Relaxed surfaces of CuNbO3 (C2/m)

Miller indices refer to the conventional cell with roughly a = 9.5 Å, b = 8.5 Å, c = 6.7 Å, beta = 90.6°. A slab's termination, or an adsorbate's site, needn't be the most stable one. Unless it was free, the lattice is the bulk crystal's, which may come from another functional.

A (110) slab (8 Cu, 8 Nb and 24 O atoms), relaxed in r2SCAN:
40
Lattice="6.4067 0 0 -0.0407 6.7461 0 0 0 26.6493" pbc="T T F"
O 2.091 5.364 7.31
Cu 1.486 0.277 7.623
O 3.525 2.986 7.832
O 6.173 4.063 7.761
O 0.825 1.963 7.895
Cu 5.523 5.731 7.963
Nb 1.78 3.78 8.114
O 4.933 0.618 8.231
Nb 5.254 2.381 8.403
O 1.777 4.094 9.962
O 5.314 2.671 10.289
O 2.231 6.607 11.35
Nb 1.763 4.916 11.711
O 6.137 5.125 11.677
Cu 1.559 1.381 11.959
Nb 5.227 3.364 12.051
O 3.535 4.118 12.065
Cu 5.503 6.744 12.344
O 0.89 2.989 12.499
O 4.794 1.617 12.869
O 1.572 5.129 13.78
O 5.476 3.757 14.151
Cu 0.863 0.002 14.306
O 2.831 2.628 14.584
Nb 1.139 3.382 14.599
Cu 4.807 5.365 14.69
Nb 4.603 1.83 14.939
O 0.229 1.621 14.973
O 4.135 0.139 15.3
O 1.052 4.075 16.36
O 4.589 2.652 16.688
Nb 1.112 4.365 18.246
O 1.433 6.128 18.419
Nb 4.586 2.966 18.535
Cu 0.843 1.015 18.687
O 2.841 3.76 18.817
O 5.541 4.783 18.754
O 0.193 2.683 18.888
Cu 4.88 6.469 19.027
O 4.275 1.382 19.34

A (110) slab (8 Cu, 8 Nb and 24 O atoms), relaxed in r2SCAN:
40
Lattice="6.4067 0 0 -0.0407 6.7461 0 0 0 27.1233" pbc="T T F"
O 5.616 2.71 7.314
O 6.358 5.195 8.648
O 2.421 6.677 8.563
O 3.513 4.093 8.814
Nb 5.362 3.394 8.851
Cu 1.663 1.449 9.103
Nb 1.898 5.057 9.145
Cu 5.725 0.06 9.341
O 0.966 3.079 9.589
O 4.916 1.673 9.875
O 1.739 5.209 11.03
O 5.526 3.812 11.247
Cu 0.903 0.029 11.508
O 2.79 2.636 11.575
Nb 4.52 1.902 11.836
Nb 1.017 3.335 11.772
Cu 4.863 5.417 11.762
O 0.218 1.621 12.137
O 4.13 0.202 12.263
O 1.066 4.063 13.464
O 4.597 2.718 13.66
O 1.533 6.578 14.86
O 5.445 5.159 14.986
Nb 1.143 4.878 15.288
Cu 0.8 1.363 15.361
Nb 4.646 3.445 15.351
O 2.873 4.144 15.549
Cu 4.8 0.005 15.615
O 0.137 2.968 15.876
O 3.923 1.572 16.093
O 0.747 5.108 17.249
O 4.697 3.702 17.535
Cu 6.345 6.72 17.782
Nb 3.765 1.724 17.978
Cu 4 5.332 18.021
O 2.15 2.687 18.309
Nb 0.301 3.387 18.273
O 5.711 1.585 18.476
O 3.241 0.103 18.56
O 0.047 4.071 19.809

A (111) slab (12 Cu, 12 Nb and 36 O atoms), relaxed in r2SCAN with the first 24 atoms held:
60
Lattice="6.4067 0 0 -0.744 9.3019 0 0 0 29.3012" pbc="T T F"
O 0.193 6.001 12.008
Cu 4.118 9.248 11.991
Cu 0.841 4.438 12.692
O 4.766 7.685 12.675
O 4.081 5.262 13.232
O 1.544 2.902 13.282
Nb 0.425 7.726 13.272
O 2.141 7.216 13.8
Cu 4.827 3.711 13.941
O 1.013 0.133 14.006
O 5.459 2.073 14.558
Nb 3.901 6.818 14.566
Nb 1.099 1.951 14.736
O -0.459 6.696 14.743
O 3.987 8.636 15.295
Cu 0.173 5.058 15.36
O 2.859 1.552 15.501
Nb 4.575 1.042 16.029
O 3.456 5.867 16.019
O 0.919 3.507 16.069
O 0.234 1.084 16.626
Cu 4.159 4.331 16.609
O 4.807 2.768 17.293
Cu 0.138 8.823 17.311
O 0.932 2.224 7.85
Cu 1.425 0.5 8.325
O 1.28 8.13 8.764
O 4.674 1.073 9.1
O 0.866 5.178 9.092
Nb 1.132 3.314 9.272
Cu 4.711 8.784 9.539
O 2.849 3.063 9.779
O 5.378 7.09 9.98
Nb 1.004 6.91 10.051
Nb 4.516 2.296 10.456
O 4.844 4.316 10.633
O 0.159 2.425 10.669
O 2.778 6.408 10.775
Cu 0.854 0.722 11.003
Nb 4.51 5.963 11.389
O 0.905 8.417 11.471
O 3.96 1.531 11.986
O 1.04 7.238 17.315
O 4.095 0.352 17.83
Nb 0.491 2.806 17.912
Cu 4.146 8.047 18.298
O 2.222 2.361 18.526
O 4.841 6.344 18.632
O 0.156 4.453 18.669
Nb 0.484 6.473 18.845
O 6.029 1.679 19.321
Nb 3.996 1.859 19.25
O 2.151 5.706 19.522
Cu -0.455 9.286 19.763
Nb 3.868 5.455 20.029
O 4.135 3.591 20.209
O 0.326 7.696 20.201
O 3.72 0.639 20.537
Cu 3.575 8.269 20.976
O 4.068 6.545 21.451

A (010) slab (12 Cu, 12 Nb and 36 O atoms), relaxed in r2SCAN:
60
Lattice="6.7462 0 0 0.0773 9.5446 0 0 0 29.2505" pbc="T T F"
Cu 0 0 6.674
O 1.829 0.211 6.666
O 4.995 9.333 6.666
Nb 3.373 0 7.598
O 3.736 1.458 8.77
O 3.088 8.087 8.77
O 6.325 2.261 9.764
O 0.498 7.283 9.764
Cu 1.247 2.872 10.06
Cu 5.577 6.672 10.06
Nb 4.586 2.3 10.273
Nb 2.238 7.244 10.273
O 2.957 3.439 10.405
O 3.867 6.106 10.405
O 5.134 3.904 11.485
Cu 0.039 4.772 11.457
O 1.69 5.641 11.485
O 4.279 1.09 11.685
O 2.544 8.454 11.685
Nb 3.412 4.772 11.928
Nb 3.373 0 12.958
O 2.695 3.547 13.22
O 4.129 5.997 13.22
O 1.645 0.917 13.266
O 5.178 8.628 13.266
Cu 0 0 13.35
O 3.792 1.246 14.625
Cu 5.412 2.097 14.625
Nb 1.891 2.518 14.625
O 0.179 3.049 14.625
O 6.644 6.496 14.625
Nb 4.932 7.027 14.625
Cu 1.411 7.447 14.625
O 3.031 8.299 14.625
Cu 0 0 15.9
O 1.645 0.917 15.985
O 2.695 3.547 16.03
O 4.129 5.997 16.03
O 5.178 8.628 15.985
Nb 3.373 0 16.293
Nb 3.412 4.772 17.323
O 4.279 1.09 17.565
O 2.544 8.454 17.565
O 5.134 3.904 17.766
Cu 0.039 4.772 17.794
O 1.69 5.641 17.766
O 2.957 3.439 18.845
O 3.867 6.106 18.845
Nb 4.586 2.3 18.978
Nb 2.238 7.244 18.978
Cu 1.247 2.872 19.191
Cu 5.577 6.672 19.191
O 6.325 2.261 19.486
O 0.498 7.283 19.486
O 3.736 1.458 20.48
O 3.088 8.087 20.48
Nb 3.373 0 21.652
Cu 0 0 22.577
O 1.829 0.211 22.584
O 4.995 9.333 22.584

A (11-1) slab (12 Cu, 12 Nb and 36 O atoms), relaxed in r2SCAN:
60
Lattice="6.4067 0 0 0.6627 9.2518 0 0 0 28.5913" pbc="T T F"
O 4.823 1.571 8.191
O 1.625 6.014 8.192
O 4.548 8.041 8.576
O 0.806 2.884 8.881
O 3.561 3.974 8.917
Cu 1.273 7.689 8.856
Nb 5.238 3.121 9.142
Cu 5.326 6.509 9.091
O 0.196 0.093 9.539
Nb 4.616 0.116 9.547
Nb 1.853 4.734 9.451
O 6.056 4.935 9.721
O 2.929 1.055 10.035
Nb 1.251 1.592 10.521
O 5.379 2.136 10.731
O 2.518 5.755 10.797
O 1.517 3.295 11.316
Cu 5.461 5.465 11.418
O 5.287 8.711 11.433
Cu 1.6 6.595 12.072
O 1 0.716 12.161
Cu 4.813 2.876 12.306
Cu 0.833 4.122 12.842
O 4.723 6.316 12.879
Nb 5.261 8.2 13.224
O 0.83 7.576 13.4
O 4.165 3.562 13.83
O 3.545 8.759 13.79
Nb 1.106 0.254 14.031
O 5.424 0.502 14.167
O 6.605 4.927 14.424
Nb 4.516 5.176 14.56
O 1.457 1.868 14.761
O 2.74 5.922 14.801
O 5.454 7.106 15.191
Nb 1.024 6.481 15.367
Cu 4.789 1.308 15.749
O 1.562 8.366 15.712
Cu 0.809 2.554 16.285
O 4.622 4.714 16.431
Cu 4.684 8.086 16.519
O 0.998 5.971 17.158
Cu 0.824 9.217 17.173
O 4.105 2.135 17.275
O 3.766 8.927 17.794
O 0.243 3.294 17.861
Nb 4.371 3.838 18.071
O 2.693 4.375 18.557
O 5.972 0.495 18.871
Nb 1.006 5.314 19.044
Nb 3.769 0.695 19.141
O 5.426 5.337 19.052
Nb 0.384 2.309 19.449
Cu 0.958 8.173 19.501
O 2.061 1.455 19.675
O 4.816 2.546 19.71
Cu 5.011 6.992 19.735
O 1.737 6.641 20.015
O 0.799 3.859 20.4
O 4.659 8.667 20.399
